Relaxed crystal structures

MgHg (Pm-3m), relaxed in PBE:
{"group": "Pm-3m", "cell": {"a": 3.502}, "sites": [["Mg", "1a", 0, 0, 0], ["Hg", "1b", 0.5, 0.5, 0.5]]}

IrGa (Pm-3m), relaxed in PBE:
{"group": "Pm-3m", "cell": {"a": 3.057}, "sites": [["Ga", "1a", 0, 0, 0], ["Ir", "1b", 0.5, 0.5, 0.5]]}

AuBe (Pm-3m), relaxed in PBE:
{"group": "Pm-3m", "cell": {"a": 2.962}, "sites": [["Be", "1a", 0, 0, 0], ["Au", "1b", 0.5, 0.5, 0.5]]}
